Relaxed structures: Hf2ZnC

One point defect at a time was put into Hf2ZnC: C vacancy; Zn vacancy; Hf interstitial. The perfect cell has 32 atoms. Its lattice was held, and the atoms relaxed.

Hf2ZnC (P21/m), relaxed in r2SCAN:
{"group": "P2_1/m", "cell": {"a": 3.257, "b": 4.493, "c": 8.698, "beta": 100.79}, "sites": [["C", "2e", 0.3032, 0.75, 0.6065], ["Hf", "2e", 0.1064, 0.25, 0.2129], ["Hf", "2e", 0.2907, 0.25, 0.5813], ["Zn", "2e", 0.4598, 0.25, 0.9196]]}

Hf2ZnC (P21/m), relaxed in PBEsol:
{"group": "P2_1/m", "cell": {"a": 3.234, "b": 4.472, "c": 8.624, "beta": 100.81}, "sites": [["C", "2e", 0.3033, 0.75, 0.6067], ["Hf", "2e", 0.106, 0.25, 0.2121], ["Hf", "2e", 0.2906, 0.25, 0.5813], ["Zn", "2e", 0.4594, 0.25, 0.9186]]}

A neutral C vacancy in Hf2ZnC (P21/m), 32-atom cell, relaxed in r2SCAN:
31
Lattice="-6.5146 0 4.4929 -6.5146 0 -4.4929 -1.6286 -8.5444 4.4929" pbc="T T T"
Hf -8.142 -3.594 -1.123
Zn -8.145 -0.702 -1.123
Zn -4.923 -0.671 -1.123
Zn -6.519 -7.857 1.119
Hf -9.772 -4.957 1.114
Hf -6.515 -4.969 1.124
Hf -3.258 -4.957 1.132
C -11.4 -3.366 1.127
C -8.144 -3.37 1.129
C -4.885 -3.366 1.119
C -1.63 -3.37 1.118
Hf -13.031 -1.822 1.127
Hf -9.77 -1.826 1.134
Hf -6.516 -1.822 1.12
Hf -3.256 -1.826 1.113
Zn -9.764 -7.822 1.162
Hf -11.416 -6.759 3.37
Hf -8.13 -6.757 3.37
Hf -4.892 -6.748 3.37
Hf -1.623 -6.737 3.37
C -13.021 -5.2 3.37
C -6.523 -5.201 3.37
C -3.258 -5.191 3.37
Hf -4.887 -3.596 3.37
Hf -11.442 -3.527 3.37
Hf -8.101 -3.519 3.37
Zn -8.117 -0.659 3.37
Zn -4.874 -0.689 3.37
Zn -6.519 -7.857 5.621
Zn -9.764 -7.822 5.578
Hf -6.515 -4.969 5.615

A neutral C vacancy in Hf2ZnC (P21/m), 32-atom cell, relaxed in PBEsol:
31
Lattice="-6.4674 0 4.472 -6.4674 0 -4.472 -1.6169 -8.4716 4.472" pbc="T T T"
Hf -8.084 -3.563 -1.118
Zn -8.086 -0.702 -1.118
Zn -4.894 -0.673 -1.118
Zn -6.472 -7.779 1.113
Hf -9.702 -4.917 1.111
Hf -6.467 -4.926 1.119
Hf -3.234 -4.917 1.125
C -11.318 -3.336 1.122
C -8.085 -3.339 1.123
C -4.85 -3.336 1.114
C -1.618 -3.339 1.113
Hf -12.937 -1.8 1.119
Hf -9.7 -1.804 1.13
Hf -6.469 -1.8 1.117
Hf -3.232 -1.804 1.106
Zn -9.695 -7.751 1.154
Hf -11.327 -6.706 3.354
Hf -8.079 -6.701 3.354
Hf -4.858 -6.699 3.354
Hf -1.608 -6.686 3.354
C -12.926 -5.154 3.354
C -6.475 -5.157 3.354
C -3.235 -5.15 3.354
Hf -4.85 -3.565 3.354
Hf -11.356 -3.501 3.354
Hf -8.045 -3.495 3.354
Zn -8.056 -0.664 3.354
Zn -4.833 -0.69 3.354
Zn -9.695 -7.751 5.554
Zn -6.472 -7.779 5.594
Hf -6.467 -4.926 5.589

A neutral Zn vacancy in Hf2ZnC (P21/m), 32-atom cell, relaxed in r2SCAN:
31
Lattice="-6.5146 0 4.4929 -6.5146 0 -4.4929 -1.6286 -8.5444 4.4929" pbc="T T T"
Hf -8.133 -3.569 -1.123
Zn -8.174 -0.704 -1.123
Zn -9.779 -7.857 1.12
Zn -6.51 -7.873 1.103
Hf -9.771 -4.972 1.118
Hf -6.515 -4.968 1.128
Hf -3.257 -4.972 1.128
C -8.142 -3.359 1.124
C -1.627 -3.359 1.123
C -11.402 -3.315 1.137
C -4.888 -3.315 1.11
Hf -13.05 -1.81 1.119
Hf -9.751 -1.813 1.119
Hf -6.536 -1.81 1.127
Hf -3.236 -1.813 1.128
Hf -8.132 -6.755 3.37
Hf -4.893 -6.756 3.37
Hf -11.396 -6.725 3.37
Hf -1.633 -6.711 3.37
C -13.017 -5.178 3.37
C -9.771 -5.191 3.37
C -6.514 -5.187 3.37
C -3.268 -5.182 3.37
Hf -11.395 -3.583 3.37
Hf -8.158 -3.58 3.37
Hf -4.886 -3.581 3.37
Zn -8.106 -0.707 3.37
Zn -4.896 -0.669 3.37
Zn -9.779 -7.857 5.619
Zn -6.51 -7.873 5.636
Hf -6.515 -4.968 5.611

A neutral Zn vacancy in Hf2ZnC (P21/m), 32-atom cell, relaxed in PBEsol:
31
Lattice="-6.4674 0 4.472 -6.4674 0 -4.472 -1.6169 -8.4716 4.472" pbc="T T T"
Hf -8.078 -3.542 -1.118
Zn -8.128 -0.706 -1.118
Zn -9.707 -7.78 1.115
Zn -6.463 -7.794 1.092
Hf -9.701 -4.927 1.114
Hf -6.467 -4.923 1.122
Hf -3.234 -4.927 1.122
C -11.319 -3.292 1.129
C -8.083 -3.329 1.119
C -4.852 -3.292 1.107
C -1.616 -3.329 1.117
Hf -12.954 -1.786 1.122
Hf -9.683 -1.789 1.122
Hf -6.486 -1.786 1.113
Hf -3.215 -1.789 1.114
Hf -11.314 -6.67 3.354
Hf -8.076 -6.711 3.354
Hf -4.856 -6.711 3.354
Hf -1.62 -6.661 3.354
C -6.466 -5.151 3.354
C -12.924 -5.134 3.354
C -9.698 -5.148 3.354
C -3.246 -5.143 3.354
Hf -8.093 -3.554 3.354
Hf -4.852 -3.55 3.354
Hf -11.313 -3.542 3.354
Zn -8.037 -0.711 3.354
Zn -4.858 -0.681 3.354
Zn -9.707 -7.78 5.593
Zn -6.463 -7.794 5.615
Hf -6.467 -4.923 5.586

A neutral Hf interstitial in Hf2ZnC (P21/m), 32-atom cell, relaxed in r2SCAN:
33
Lattice="-6.5146 0 4.4929 -6.5146 0 -4.4929 -1.6286 -8.5444 4.4929" pbc="T T T"
Hf -8.117 -3.637 -1.123
Zn -5.774 -0.755 -1.123
Hf -3.229 -0.72 -1.123
Zn -8.253 -0.628 -1.123
Hf -9.772 -1.967 0.885
Zn -9.894 -7.932 1.07
Hf -9.77 -5.045 1.117
Hf -6.527 -5.028 1.124
Hf -3.256 -5.045 1.13
C -11.414 -3.454 1.107
C -8.138 -3.455 1.103
C -4.9 -3.454 1.14
Hf -13.034 -1.926 1.143
Hf -6.519 -1.926 1.103
Zn -6.393 -7.927 1.177
Hf -3.257 -1.967 1.362
Hf -11.401 -6.713 3.37
Hf -8.17 -6.711 3.37
Hf -1.62 -6.738 3.37
Hf -4.898 -6.609 3.37
C -13.001 -5.203 3.37
C -9.787 -5.168 3.37
C -6.566 -5.169 3.37
C -3.24 -5.186 3.37
Hf -11.363 -3.557 3.37
Hf -8.191 -3.552 3.37
Hf -4.918 -3.6 3.37
Zn -7.196 -0.811 3.37
Zn -4.748 -0.62 3.37
Zn -6.393 -7.927 5.562
Hf -6.527 -5.028 5.616
C -8.138 -3.455 5.637
Zn -9.894 -7.932 5.67

A neutral Hf interstitial in Hf2ZnC (P21/m), 32-atom cell, relaxed in PBEsol:
33
Lattice="-6.4674 0 4.472 -6.4674 0 -4.472 -1.6169 -8.4716 4.472" pbc="T T T"
Hf -8.056 -3.597 -1.118
Zn -5.743 -0.757 -1.118
Hf -3.212 -0.727 -1.118
Zn -8.208 -0.631 -1.118
Hf -9.702 -1.943 0.884
Zn -9.797 -7.859 1.062
Hf -9.699 -5.003 1.112
Hf -6.477 -4.988 1.119
Hf -3.232 -5.003 1.124
C -11.329 -3.426 1.103
C -8.08 -3.426 1.1
C -4.861 -3.426 1.133
Hf -12.937 -1.908 1.133
Hf -6.47 -1.908 1.103
Zn -6.372 -7.855 1.173
Hf -3.234 -1.943 1.352
Hf -11.317 -6.663 3.354
Hf -8.112 -6.656 3.354
Hf -1.605 -6.676 3.354
Hf -4.862 -6.558 3.354
C -12.904 -5.154 3.354
C -9.716 -5.127 3.354
C -6.521 -5.123 3.354
C -3.212 -5.137 3.354
Hf -4.88 -3.568 3.354
Hf -11.282 -3.528 3.354
Hf -8.131 -3.522 3.354
Zn -7.146 -0.799 3.354
Zn -4.705 -0.624 3.354
Zn -6.372 -7.855 5.535
Zn -9.797 -7.859 5.646
Hf -6.477 -4.988 5.589
C -8.08 -3.426 5.608
